Relaxed structures: Fm-3m Pt(100) on Cmcm Pd3Te2(021)

5 cells of Pt(100) on 1 of Pd3Te2(021), with [001] along [100]; the film is strained by +3.5% and −1.5% in the plane and −1.2% along its normal. The learned potential PET-MAD placed the film on the substrate, for up to three pairs of terminations. DFT then relaxed up to 6 Å on each side of the interface, with the rest of the substrate held and the rest of the film rigid, and the same atoms of each slab alone.

The interface (18 Pd, 30 Pt and 12 Te atoms), relaxed in r2SCAN+rVV10:
60
Lattice="3.8749 0 0 1.9375 10.187 0 0 0 38.4" pbc="T T F"
Te 1.939 5.202 6.619
Pd 3.875 3.562 7.512
Te 3.873 8.795 7.477
Pd 3.874 0.421 7.888
Pd 3.874 6.205 8.409
Te 1.938 2.137 8.752
Pd 1.937 8.399 9.519
Pd 3.875 3.97 10.295
Te 1.938 5.85 10.264
Pd 3.873 0.937 10.604
Te 3.878 9.303 11.416
Pd 1.937 7.53 12.351
Te 3.875 2.63 12.594
Pd 1.938 4.52 12.636
Pd 3.875 0.035 13.399
Te 3.875 6.234 13.922
Pd 1.938 2.248 14.445
Pd 1.938 7.949 15.209
Te 3.875 9.839 15.25
Pd 1.938 4.922 15.506
Te 3.845 3.098 16.453
Pd 1.846 1.245 17.329
Pd 4.02 8.456 17.512
Te 2.064 6.66 17.574
Pd 1.871 3.997 18.315
Te 3.765 0.09 19.045
Pd 1.842 1.698 20.098
Pd 1.768 6.45 20.125
Pd 3.702 8.601 20.219
Te 3.784 4.279 20.313
Pt 3.759 2.178 22.035
Pt 3.725 6.395 22.137
Pt 1.824 4.264 22.154
Pt 1.783 8.409 22.164
Pt 1.805 0.182 22.26
Pt 3.739 0.257 24.141
Pt 1.809 2.277 24.086
Pt 3.742 4.296 24.094
Pt 1.795 6.32 24.109
Pt 3.729 8.343 24.117
Pt 1.799 0.237 26.041
Pt 3.743 2.279 26.047
Pt 1.8 4.303 26.045
Pt 3.732 6.337 26.043
Pt 1.794 8.38 26.045
Pt 3.736 0.235 27.966
Pt 1.798 2.273 27.966
Pt 3.736 4.31 27.966
Pt 1.798 6.348 27.966
Pt 3.736 8.385 27.966
Pt 1.8 0.233 29.901
Pt 3.738 2.271 29.901
Pt 1.8 4.308 29.901
Pt 3.738 6.345 29.901
Pt 1.8 8.383 29.901
Pt 3.739 0.233 31.788
Pt 1.801 2.271 31.788
Pt 3.739 4.308 31.788
Pt 1.801 6.345 31.788
Pt 3.739 8.383 31.788

The slab of Cmcm Pd3Te2(021) alone (18 Pd and 12 Te atoms), relaxed in r2SCAN+rVV10:
30
Lattice="3.8749 0 0 1.9375 10.187 0 0 0 28" pbc="T T F"
Te 1.939 5.202 6.999
Pd 3.875 3.562 7.893
Te 3.873 8.795 7.857
Pd 3.874 0.421 8.269
Pd 3.874 6.205 8.79
Te 1.938 2.137 9.132
Pd 1.937 8.399 9.9
Te 1.938 5.85 10.645
Pd 3.875 3.97 10.675
Pd 3.873 0.937 10.984
Te 3.878 9.303 11.797
Pd 1.937 7.53 12.732
Te 3.875 2.63 12.974
Pd 1.938 4.52 13.016
Pd 3.875 0.035 13.78
Te 3.875 6.234 14.303
Pd 1.938 2.248 14.825
Pd 1.938 7.949 15.589
Te 3.875 9.839 15.631
Pd 1.946 4.976 15.807
Te 3.887 3.136 16.72
Pd 1.944 1.362 17.643
Pd 3.889 8.614 17.935
Te 1.945 6.735 18.058
Pd 1.948 4.078 18.391
Pd 3.883 2.417 19.744
Pd 3.884 5.737 19.668
Pd 1.95 8.729 19.901
Te 1.948 0.35 20.072
Te 1.939 4.178 20.959

The strained slab of Fm-3m Pt(100) alone (30 Pt atoms), relaxed in r2SCAN+rVV10:
30
Lattice="3.8749 0 0 1.9375 10.187 0 0 0 23.04" pbc="T T F"
Pt 1.776 0.247 6.76
Pt 3.713 2.284 6.76
Pt 1.776 4.322 6.76
Pt 3.714 6.359 6.76
Pt 1.776 8.397 6.76
Pt 3.713 0.246 8.641
Pt 1.776 2.283 8.641
Pt 3.713 4.321 8.641
Pt 1.776 6.358 8.641
Pt 3.713 8.395 8.641
Pt 1.775 0.244 10.557
Pt 3.713 2.282 10.557
Pt 1.775 4.319 10.557
Pt 3.713 6.357 10.557
Pt 1.776 8.394 10.557
Pt 3.713 0.243 12.487
Pt 1.775 2.281 12.487
Pt 3.713 4.318 12.487
Pt 1.775 6.355 12.487
Pt 3.713 8.393 12.487
Pt 1.777 0.241 14.422
Pt 3.715 2.278 14.422
Pt 1.777 4.316 14.422
Pt 3.715 6.353 14.422
Pt 1.777 8.391 14.422
Pt 3.716 0.241 16.309
Pt 1.778 2.278 16.309
Pt 3.716 4.316 16.309
Pt 1.778 6.353 16.309
Pt 3.716 8.391 16.309

The interface (18 Pd, 30 Pt and 12 Te atoms), relaxed in r2SCAN+rVV10:
60
Lattice="3.8749 0 0 1.9375 10.187 0 0 0 38.4" pbc="T T F"
Te 1.929 4.805 6.704
Pd 3.863 9.863 6.955
Pd 3.866 6.637 7.119
Pd 1.937 2.39 7.88
Te 1.928 8.397 7.945
Pd 3.874 4.471 8.822
Te 3.875 1.877 9.518
Pd 1.94 0.043 9.622
Pd 3.873 7.23 9.813
Te 1.942 5.384 10.66
Pd 3.875 3.578 11.614
Pd 3.875 0.568 11.899
Te 3.875 8.865 11.857
Pd 3.875 6.269 12.662
Te 1.938 2.282 13.185
Pd 1.937 8.482 13.708
Pd 3.875 3.997 14.472
Te 1.938 5.886 14.514
Pd 3.875 0.986 14.757
Te 3.875 9.339 15.702
Pd 1.964 7.545 16.599
Te 3.913 2.699 16.762
Pd 1.957 4.572 17.047
Pd 3.839 0.094 17.489
Te 3.947 6.265 18.213
Pd 2 2.061 18.515
Pd 5.378 8.141 19.445
Te 3.372 9.933 19.75
Pd 2.158 5.356 19.947
Te 4.045 3.128 20.344
Pt 0.297 0.931 21.925
Pt 4.154 5.215 21.979
Pt 2.265 7.168 22.003
Pt 4.253 9.077 21.993
Pt 2.162 3.01 22.127
Pt 2.255 0.958 23.997
Pt 4.149 3.002 24.02
Pt 2.222 5.078 23.993
Pt 4.177 7.103 23.985
Pt 2.256 9.156 23.969
Pt 0.305 0.976 25.942
Pt 2.227 3.023 25.939
Pt 4.162 5.061 25.932
Pt 2.236 7.098 25.918
Pt 4.18 9.128 25.928
Pt 2.235 0.984 27.853
Pt 4.173 3.022 27.853
Pt 2.235 5.059 27.853
Pt 4.173 7.096 27.853
Pt 2.235 9.134 27.853
Pt 0.3 0.982 29.788
Pt 2.237 3.02 29.788
Pt 4.175 5.057 29.788
Pt 2.237 7.094 29.788
Pt 4.175 9.132 29.788
Pt 2.238 0.982 31.676
Pt 4.176 3.019 31.676
Pt 2.238 5.057 31.676
Pt 4.176 7.094 31.676
Pt 2.238 9.132 31.676

The slab of Cmcm Pd3Te2(021) alone (18 Pd and 12 Te atoms), relaxed in r2SCAN+rVV10:
30
Lattice="3.8749 0 0 1.9375 10.187 0 0 0 26.88" pbc="T T F"
Te 1.929 4.805 6.545
Pd 3.863 9.863 6.796
Pd 3.866 6.637 6.959
Pd 1.937 2.39 7.721
Te 1.928 8.397 7.785
Pd 3.874 4.471 8.662
Te 3.875 1.877 9.359
Pd 1.94 0.043 9.462
Pd 3.873 7.23 9.654
Te 1.942 5.384 10.501
Pd 3.875 3.578 11.455
Pd 3.875 0.568 11.739
Te 3.875 8.865 11.698
Pd 3.875 6.269 12.503
Te 1.938 2.282 13.026
Pd 1.937 8.482 13.549
Pd 3.875 3.997 14.312
Te 1.938 5.886 14.354
Pd 3.875 0.986 14.597
Te 3.873 9.388 15.521
Pd 1.93 7.568 16.368
Pd 1.932 4.45 16.608
Te 3.871 2.625 16.672
Pd 3.873 0.074 17.454
Te 3.852 6.327 18.163
Pd 1.938 2.236 18.553
Pd 1.911 8.04 19.127
Pd 1.919 4.918 19.412
Te 3.848 9.844 19.444
Te 3.859 3.276 20.316

The interface (18 Pd, 30 Pt and 12 Te atoms), relaxed in r2SCAN+rVV10:
60
Lattice="3.8749 0 0 1.9375 10.187 0 0 0 40.32" pbc="T T F"
Pd 3.879 6.862 7.299
Te 1.94 5.17 7.86
Te 3.872 8.872 8.947
Pd 3.875 3.549 8.96
Pd 3.872 0.502 9.314
Pd 3.869 6.168 9.931
Te 1.937 2.181 10.258
Pd 1.938 8.434 10.964
Te 1.934 5.866 11.717
Pd 3.871 3.96 11.757
Pd 3.872 0.959 12.043
Te 3.875 9.352 12.889
Pd 1.937 7.53 13.8
Te 3.875 2.63 14.043
Pd 1.938 4.52 14.085
Pd 3.875 0.035 14.848
Te 3.875 6.234 15.371
Pd 1.938 2.248 15.894
Pd 1.969 7.9 16.73
Te 3.888 9.784 16.656
Pd 1.98 5.008 16.94
Te 3.895 3.105 17.74
Pd 1.966 1.332 18.59
Pd 3.985 8.614 19.003
Te 2.036 6.763 19.359
Pd 1.705 4.093 19.524
Te 3.003 0.006 20.999
Pd 1.191 1.87 21.117
Pd 4.017 7.049 21.264
Te 3.506 3.924 21.384
Pt 4.029 9.171 23.21
Pt 2.13 7.223 23.273
Pt 4.024 0.994 23.418
Pt 2.127 3.053 23.419
Pt 4.134 5.278 23.397
Pt 2.111 1.016 25.34
Pt 4.077 3.104 25.338
Pt 2.139 5.156 25.348
Pt 4.073 7.21 25.272
Pt 2.137 9.185 25.308
Pt 2.132 7.174 27.239
Pt 4.06 1.043 27.258
Pt 2.126 3.083 27.265
Pt 4.07 5.141 27.266
Pt 4.069 9.192 27.269
Pt 2.127 1.049 29.182
Pt 4.064 3.086 29.182
Pt 2.127 5.124 29.182
Pt 4.064 7.161 29.182
Pt 2.127 9.198 29.182
Pt 4.067 1.047 31.117
Pt 2.129 3.084 31.117
Pt 4.067 5.121 31.117
Pt 2.129 7.159 31.117
Pt 4.067 9.196 31.117
Pt 2.13 1.047 33.005
Pt 4.068 3.084 33.005
Pt 2.13 5.121 33.005
Pt 4.067 7.159 33.005
Pt 2.13 9.196 33.005

The slab of Cmcm Pd3Te2(021) alone (18 Pd and 12 Te atoms), relaxed in r2SCAN+rVV10:
30
Lattice="3.8749 0 0 1.9375 10.187 0 0 0 28" pbc="T T F"
Pd 3.879 6.862 6.65
Te 1.94 5.17 7.21
Pd 3.875 3.549 8.31
Te 3.872 8.872 8.297
Pd 3.872 0.502 8.665
Pd 3.869 6.168 9.282
Te 1.937 2.181 9.608
Pd 1.938 8.434 10.314
Pd 3.871 3.96 11.107
Te 1.934 5.866 11.067
Pd 3.872 0.959 11.393
Te 3.875 9.352 12.24
Pd 1.937 7.53 13.15
Te 3.875 2.63 13.393
Pd 1.938 4.52 13.435
Pd 3.875 0.035 14.199
Te 3.875 6.234 14.722
Pd 1.938 2.248 15.244
Pd 1.931 7.968 15.955
Te 3.87 9.812 16.02
Pd 1.948 4.992 16.3
Te 3.878 3.143 17.238
Pd 1.911 1.292 18.03
Te 1.94 6.75 18.35
Pd 3.877 8.581 18.479
Pd 1.944 4.055 18.991
Te 3.851 0.212 19.796
Pd 3.877 5.938 19.843
Pd 1.914 1.95 20.698
Te 3.851 3.703 21.24
